Relaxed structures: Immm K2PtS2(001) on R-3m BaSiF6(10-10)

2 cells of K2PtS2(001) on 1 of BaSiF6(10-10), with [010] along [0001]; the film is strained by −1.2% and −1.7% in the plane and +0.7% along its normal. The learned potential PET-MAD placed the film on the substrate, for up to three pairs of terminations. DFT then relaxed up to 6 Å on each side of the interface, with the rest of the substrate held and the rest of the film rigid, and the same atoms of each slab alone.

The interface (9 Ba, 54 F, 20 K, 10 Pt, 20 S and 9 Si atoms), relaxed in r2SCAN+rVV10:
122
Lattice="6.9385 0 0 0 7.1311 0 0 0 56" pbc="T T F"
F 4.619 7.128 6.672
F 6.694 1.175 7.33
F 6.703 5.965 7.332
Si 5.69 0.002 7.966
Ba 2.178 0.002 8.147
F 4.68 1.203 8.694
F 4.688 5.926 8.696
F 0.153 3.567 8.796
F 2.195 2.389 9.332
F 2.198 4.743 9.331
F 6.655 0.005 9.411
Si 1.205 3.567 10.076
Ba 4.721 3.567 10.111
F 2.455 0 10.833
F 0.265 2.373 10.834
F 0.264 4.763 10.833
F 2.275 3.567 11.394
F 4.457 1.182 11.51
F 4.459 5.947 11.511
Si 3.466 0 12.205
Ba 6.924 0.003 12.173
F 2.47 1.187 12.888
F 4.782 3.566 12.89
F 2.47 5.944 12.888
F 4.469 0 13.573
F 6.782 2.378 13.575
F 6.782 4.753 13.575
Ba 2.313 3.566 14.261
Si 5.782 3.566 14.261
F 0.157 0 14.948
F 4.782 2.378 14.946
F 4.782 4.753 14.946
F 2.156 1.187 15.634
F 6.782 3.566 15.632
F 2.156 5.944 15.634
Si 1.156 0 16.319
Ba 4.626 0 16.319
F 0.157 1.187 17.005
F 2.47 3.566 17.007
F 0.157 5.944 17.005
F 2.156 0 17.691
F 4.469 2.378 17.692
F 4.469 4.753 17.692
Ba 0 3.566 18.378
Si 3.469 3.566 18.378
F 4.783 0 19.065
F 2.47 2.378 19.064
F 2.47 4.753 19.064
F 4.469 3.566 19.749
F 6.782 1.187 19.751
F 6.782 5.944 19.751
Si 5.78 0 20.443
Ba 2.293 0 20.457
F 4.771 1.19 21.098
F 4.77 5.941 21.098
F 0.127 3.565 21.325
F 6.758 0 21.814
F 2.136 2.378 21.879
F 2.136 4.751 21.879
Ba 4.634 3.566 22.441
Si 1.198 3.564 22.657
F 2.566 7.129 23.127
F 0.237 2.381 23.411
F 0.237 4.748 23.411
F 4.574 1.21 23.782
F 4.578 5.925 23.784
F 2.296 3.565 23.926
Si 3.591 0.001 24.447
Ba 0.12 7.127 24.919
F 2.607 1.177 25.187
F 2.611 5.954 25.189
F 4.613 0.004 25.784
K 2.867 3.565 26.698
K 2.835 0.002 27.543
S 0.667 1.802 28.267
S 0.665 5.331 28.257
Pt 6.132 0.001 28.634
Pt 6.126 3.566 28.621
S 4.627 5.327 28.948
S 4.628 1.805 28.953
K 2.524 3.567 30.459
K 2.577 0 30.634
K 6.125 1.789 31.595
K 6.123 5.343 31.593
S 4.168 0.003 33.422
Pt 2.631 1.783 33.42
S 1.092 3.564 33.422
S 4.168 3.568 33.422
Pt 2.631 5.349 33.42
S 1.092 7.129 33.422
K 6.099 1.783 35.234
K 6.099 5.349 35.234
K 2.63 0 36.296
K 2.63 3.566 36.296
Pt 6.101 0 38.108
S 0.699 1.786 38.11
S 4.562 1.781 38.11
Pt 6.101 3.566 38.108
S 4.562 5.347 38.11
S 0.699 5.351 38.11
K 2.63 0.001 39.922
K 2.63 3.566 39.922
K 6.099 1.783 40.984
K 6.099 5.348 40.984
S 4.168 0.003 42.798
Pt 2.631 1.783 42.796
S 1.092 3.564 42.798
S 4.168 3.568 42.798
Pt 2.631 5.349 42.796
S 1.092 7.129 42.798
K 6.1 1.783 44.635
K 6.1 5.349 44.635
K 2.624 0.001 45.627
K 2.624 3.566 45.627
Pt 6.098 0.005 47.523
S 0.693 1.788 47.519
S 4.563 1.787 47.515
Pt 6.098 3.57 47.523
S 0.693 5.354 47.519
S 4.563 5.352 47.515
K 2.632 0.008 49.094
K 2.632 3.574 49.094

The strained slab of Immm K2PtS2(001) alone (20 K, 10 Pt and 20 S atoms), relaxed in r2SCAN+rVV10:
50
Lattice="6.9385 0 0 0 7.1311 0 0 0 35.84" pbc="T T F"
K 2.689 3.562 6.934
K 2.689 7.129 6.934
S 0.756 1.779 8.506
S 4.625 1.779 8.504
Pt 6.16 3.561 8.483
S 0.755 5.344 8.503
S 4.626 5.344 8.5
Pt 6.16 7.128 8.484
K 2.693 3.562 10.394
K 2.693 7.123 10.393
K 6.16 1.776 11.366
K 6.162 5.342 11.364
Pt 2.693 1.775 13.227
S 1.154 3.556 13.229
S 4.23 3.561 13.228
Pt 2.693 5.341 13.227
S 1.154 7.121 13.229
S 4.23 7.126 13.228
K 6.161 1.776 15.041
K 6.161 5.341 15.041
K 2.692 3.557 16.103
K 2.692 7.123 16.103
S 0.761 1.778 17.916
S 4.623 1.773 17.916
Pt 6.162 3.558 17.915
S 0.761 5.343 17.916
S 4.623 5.339 17.916
Pt 6.162 7.123 17.915
K 2.692 3.558 19.729
K 2.692 7.124 19.729
K 6.161 1.775 20.791
K 6.161 5.34 20.791
Pt 2.693 1.775 22.602
S 1.154 3.556 22.605
S 4.23 3.561 22.604
Pt 2.693 5.341 22.602
S 1.154 7.121 22.605
S 4.23 7.126 22.604
K 6.162 1.775 24.441
K 6.162 5.341 24.441
K 2.685 3.558 25.433
K 2.685 7.124 25.433
S 0.755 1.78 27.326
S 4.625 1.779 27.321
Pt 6.16 3.562 27.329
S 0.755 5.346 27.326
S 4.625 5.344 27.321
Pt 6.16 7.128 27.329
K 2.693 0 28.901
K 2.693 3.566 28.901
